Relaxed structures: P63/mmc BaNiO3(11-20) on Fm-3m KBr(100)

1 cell of BaNiO3(11-20) on 2 of KBr(100), with [0001] along [011]; the film is strained by −2.8% and −4.8% in the plane and +2.7% along its normal. The learned potential PET-MAD placed the film on the substrate, for up to three pairs of terminations. DFT then relaxed up to 6 Å on each side of the interface, with the rest of the substrate held and the rest of the film rigid, and the same atoms of each slab alone.

The interface (16 Ba, 12 Br, 12 K, 16 Ni and 48 O atoms), relaxed in r2SCAN+rVV10:
104
Lattice="4.6282 0 0 0 9.2563 0 0 0 56" pbc="T T F"
K 2.315 2.314 7.018
Br 0 4.626 7.001
K 2.315 6.942 7.018
Br 0 9.254 7.001
K 0.012 0.008 10.271
Br 2.309 2.313 10.282
K 0.012 4.636 10.271
Br 2.309 6.941 10.282
Br 0 0 13.552
K 2.314 2.314 13.552
Br 0 4.628 13.552
K 2.314 6.942 13.552
K 0 0 16.825
Br 2.314 2.314 16.825
K 0 4.628 16.825
Br 2.314 6.942 16.825
K 2.317 6.88 20.036
K 2.317 2.349 20.073
Br 0.003 4.565 20.057
Br 0.003 0.045 20.275
Br 2.319 6.711 23.116
K 0.005 8.771 23.628
K 0.005 5.194 24.711
Br 2.32 1.54 25.172
O 2.321 5.787 26.378
O 0.007 7.236 26.354
Ba 0.008 0.271 27.606
O 0.007 5.056 27.579
Ni 1.166 6.527 27.575
Ni 3.476 6.527 27.575
O 2.321 7.97 27.614
Ba 2.322 3.531 27.746
O 2.321 5.818 28.887
O 0.007 7.262 28.859
O 2.324 1.188 29.192
O 0.009 2.606 29.185
O 0.009 0.458 30.449
Ni 1.166 1.895 30.459
Ni 3.481 1.895 30.46
O 2.323 3.337 30.477
Ba 0.008 5.037 30.472
Ba 2.323 8.03 30.454
O 2.324 1.19 31.715
O 0.009 2.601 31.716
O 2.322 5.824 32.102
O 0.009 7.23 32.102
Ba 0.009 0.368 33.37
Ba 2.323 3.43 33.369
O 0.007 5.088 33.371
Ni 1.165 6.527 33.369
Ni 3.479 6.527 33.369
O 2.324 7.965 33.367
O 2.322 5.824 34.637
O 0.009 7.232 34.636
O 2.322 1.195 34.985
O 0.009 2.601 34.985
O 2.324 3.337 36.25
O 0.007 0.46 36.255
Ni 1.165 1.899 36.252
Ni 3.479 1.898 36.252
Ba 0.009 4.997 36.253
Ba 2.323 8.058 36.252
O 2.322 1.196 37.52
O 0.009 2.603 37.519
O 2.322 5.824 37.868
O 0.009 7.23 37.868
Ba 0.009 0.368 39.136
Ba 2.323 3.43 39.135
O 0.007 5.088 39.138
Ni 1.165 6.527 39.135
Ni 3.479 6.527 39.135
O 2.324 7.965 39.133
O 2.322 5.824 40.403
O 0.009 7.232 40.402
O 2.322 1.195 40.751
O 0.009 2.601 40.751
O 0.007 0.46 42.021
Ni 1.165 1.899 42.018
Ni 3.479 1.898 42.018
O 2.324 3.337 42.016
Ba 0.009 4.997 42.019
Ba 2.323 8.058 42.018
O 2.322 1.196 43.286
O 0.009 2.603 43.285
O 2.323 5.829 43.718
O 0.009 7.224 43.718
Ba 0.005 0.401 44.895
Ba 2.324 3.396 44.895
O 0.008 5.08 44.981
Ni 1.165 6.527 44.984
Ni 3.479 6.527 44.984
O 2.323 7.972 44.977
O 2.321 5.816 46.27
O 0.009 7.238 46.267
O 2.316 1.162 46.469
O 0.002 2.632 46.471
O 0 0.422 47.749
O 2.316 3.374 47.747
Ba 0.011 4.816 47.685
Ba 2.315 8.239 47.688
Ni 1.157 1.899 47.791
Ni 3.471 1.898 47.791
O 2.313 1.187 48.988
O 0 2.61 48.988

The strained slab of P63/mmc BaNiO3(11-20) alone (16 Ba, 16 Ni and 48 O atoms), relaxed in r2SCAN+rVV10:
80
Lattice="4.6282 0 0 0 9.2563 0 0 0 35.84" pbc="T T F"
O 2.324 5.834 6.636
O 0.01 7.232 6.636
Ni 1.167 6.533 7.825
Ni 3.481 6.533 7.825
Ba 0.013 0.204 7.923
Ba 2.326 3.607 7.923
O 0.01 5.069 7.86
O 2.324 7.998 7.86
O 2.324 5.794 9.141
O 0.01 7.273 9.141
O 2.328 1.201 9.379
O 0.014 2.61 9.379
O 0.014 0.467 10.662
Ni 1.171 1.905 10.658
Ni 3.485 1.905 10.658
O 2.328 3.344 10.662
Ba 0.013 5.044 10.694
Ba 2.327 8.023 10.694
O 2.328 1.205 11.917
O 0.014 2.605 11.917
O 2.328 5.83 12.328
O 0.015 7.236 12.328
Ba 0.015 0.375 13.596
Ba 2.329 3.436 13.595
O 0.013 5.095 13.598
Ni 1.171 6.534 13.595
Ni 3.485 6.533 13.595
O 2.329 7.972 13.593
O 2.327 5.831 14.863
O 0.015 7.238 14.862
O 2.328 1.202 15.211
O 0.015 2.608 15.211
O 0.013 0.467 16.481
Ni 1.171 1.906 16.478
Ni 3.485 1.905 16.478
O 2.329 3.344 16.476
Ba 0.015 5.003 16.479
Ba 2.329 8.065 16.478
O 2.327 1.203 17.746
O 0.015 2.61 17.745
O 2.328 5.83 18.094
O 0.015 7.236 18.094
Ba 0.015 0.375 19.362
Ba 2.329 3.436 19.361
O 0.013 5.095 19.364
Ni 1.171 6.534 19.361
Ni 3.485 6.533 19.361
O 2.329 7.972 19.359
O 2.327 5.831 20.629
O 0.015 7.238 20.628
O 2.328 1.202 20.977
O 0.015 2.608 20.977
O 0.013 0.467 22.247
Ni 1.171 1.906 22.244
Ni 3.485 1.905 22.244
O 2.329 3.344 22.242
Ba 0.015 5.003 22.245
Ba 2.329 8.065 22.244
O 2.327 1.203 23.512
O 0.015 2.61 23.511
O 2.329 5.836 23.944
O 0.015 7.23 23.944
Ba 0.01 0.407 25.121
Ba 2.33 3.403 25.121
O 0.013 5.087 25.207
Ni 1.171 6.533 25.21
Ni 3.485 6.533 25.21
O 2.329 7.979 25.203
O 2.327 5.823 26.496
O 0.014 7.245 26.493
O 2.322 1.169 26.695
O 0.007 2.639 26.697
Ba 0.017 4.822 27.912
Ba 2.321 8.246 27.914
O 0.006 0.429 27.975
Ni 1.163 1.905 28.017
Ni 3.477 1.905 28.017
O 2.322 3.381 27.973
O 2.319 1.194 29.214
O 0.006 2.616 29.214
